Relaxed surfaces of InAgZn2Te4 (I-42m)

Miller indices refer to the conventional cell with roughly a = 6.2 Å, c = 12.4 Å. A slab's termination, or an adsorbate's site, needn't be the most stable one. Unless it was free, the lattice is the bulk crystal's, which may come from another functional.

A (110) slab (3 Ag, 3 In, 12 Te and 6 Zn atoms), relaxed in r2SCAN+rVV10 with the first 8 atoms held:
24
Lattice="7.6689 0 0 -2.5603 7.2288 0 0 0 25.4894" pbc="T T F"
Ag 0 0 11.626
Te 2.628 0.822 11.626
In 2.554 3.614 11.626
Te 5.211 4.477 11.626
Zn 3.834 0 13.839
Te 6.303 0.965 13.814
Zn -1.28 3.614 13.839
Te 1.189 4.579 13.864
Te 2.777 0.764 7.052
Te 5.316 4.356 7.052
Ag 2.926 3.352 7.826
In -2.177 6.958 7.809
Zn 3.779 0.035 9.355
Zn 6.338 3.655 9.355
Te 1.156 4.603 9.422
Te 6.264 0.993 9.453
Te 2.64 0.982 15.988
Te 5.065 4.412 15.988
In -2.534 7.21 16.065
Ag 2.283 3.806 16.323
Zn -0.863 3.457 17.671
Zn 1.562 6.888 17.671
Te 6.376 0.913 18.351
Te 1.179 4.586 18.711

A (102) slab (5 Ag, 5 In, 20 Te and 10 Zn atoms), relaxed in r2SCAN+rVV10:
40
Lattice="6.2591 0 0 0 17.7087 0 0 0 23.4293" pbc="T T F"
Te 1.374 15.355 6.827
Te 1.54 6.407 7.011
Te 1.739 11.211 7.102
Te 1.689 2.181 7.348
Ag 0.525 8.86 7.684
Zn 0.324 13.184 7.859
Zn 0.351 4.349 7.977
In 0.383 17.555 8.042
In 3.004 6.703 9.34
Ag 2.683 15.513 9.265
Te 4.625 8.976 9.37
Zn 2.967 11.078 9.368
Te 4.495 13.301 9.407
Te 4.579 4.344 9.54
Zn 3.094 2.169 9.599
Te 4.523 17.65 9.78
Zn 6.137 8.91 11.509
Te 1.484 11.021 11.627
Te 1.481 2.09 11.713
Ag 0.026 4.43 11.715
Te 1.481 6.77 11.717
In 6.065 13.284 11.715
Te 1.484 15.547 11.802
Zn 6.137 17.658 11.92
Te 4.523 8.919 13.649
Zn 3.094 6.69 13.831
Te 4.579 4.516 13.889
Te 4.495 13.267 14.022
In 3.004 2.157 14.089
Zn 2.967 15.49 14.062
Te 4.625 17.592 14.059
Ag 2.683 11.055 14.165
In 0.383 9.013 15.387
Zn 0.351 4.511 15.453
Zn 0.324 13.384 15.57
Ag 0.525 0 15.745
Te 1.689 6.679 16.081
Te 1.739 15.357 16.328
Te 1.54 2.453 16.418
Te 1.374 11.214 16.602

A (001) slab (2 Ag, 2 In, 8 Te and 4 Zn atoms), relaxed in r2SCAN+rVV10:
16
Lattice="6.2591 0 0 0 6.2591 0 0 0 26.9257" pbc="T T F"
Te 1.678 1.339 8.58
Zn 0 3.13 8.641
Te 4.581 4.92 8.58
Ag 3.13 3.13 10.165
In 0 0 10.407
Te 4.652 1.643 11.995
Te 1.607 4.616 11.995
Zn 3.13 0 13.429
Zn 0 3.13 13.497
Te 1.522 1.487 14.931
Te 4.737 4.772 14.931
In 3.13 3.13 16.518
Ag 0 0 16.761
Zn 3.13 0 18.285
Te 4.807 1.79 18.345
Te 1.452 4.469 18.345

A (101) slab (6 Ag, 6 In, 24 Te and 12 Zn atoms), relaxed in r2SCAN+rVV10 with the first 22 atoms held:
48
Lattice="7.6689 0 0 -2.5603 11.4284 0 0 0 31.197" pbc="T T F"
Te 6.48 2.265 12.162
Te 1.365 7.979 12.162
Ag 5.115 4.57 12.799
Ag 0 10.284 12.799
Te 2.486 4.05 13.436
Te 5.041 9.764 13.436
Zn 6.395 0.57 14.199
Zn 1.28 6.284 14.199
Te -1.189 5.654 14.93
Te 1.365 11.368 14.93
In 2.56 2.284 15.598
In 5.115 7.998 15.598
Te -0.097 1.738 16.266
Te 2.458 7.452 16.266
Zn 6.395 3.998 16.998
Zn 1.28 9.712 16.998
Te 3.926 3.406 17.761
Te -1.189 9.121 17.761
Ag 2.56 5.712 18.398
Ag -2.554 11.426 18.398
Te -0.068 5.192 19.035
Te 2.486 10.906 19.035
Te -0.294 8.376 7.664
Te 5.217 3.076 7.751
Ag 2.143 9.154 8.119
Zn -0.982 10.364 9.113
Te 1.282 4.358 9.165
Zn 3.856 4.668 9.184
Te 4.061 10.337 9.423
In 5.231 1.358 9.835
In 0.084 6.742 9.964
Te 2.606 0.663 10.691
Te 5.049 6.393 10.721
Zn 1.233 2.913 11.363
Zn 3.804 8.602 11.436
Zn 3.97 1.737 19.831
Zn -1.278 7.405 19.768
Te 1.404 1.219 20.436
Te 3.885 6.91 20.53
In -0.074 3.477 21.262
In 2.561 9.314 21.34
Te -0.188 8.767 21.786
Te 5.027 2.713 22.034
Zn 3.518 4.814 21.989
Zn -1.869 10.82 22.086
Ag 0.376 6.567 23.059
Te 1.468 4.253 23.488
Te 3.78 10.43 23.505
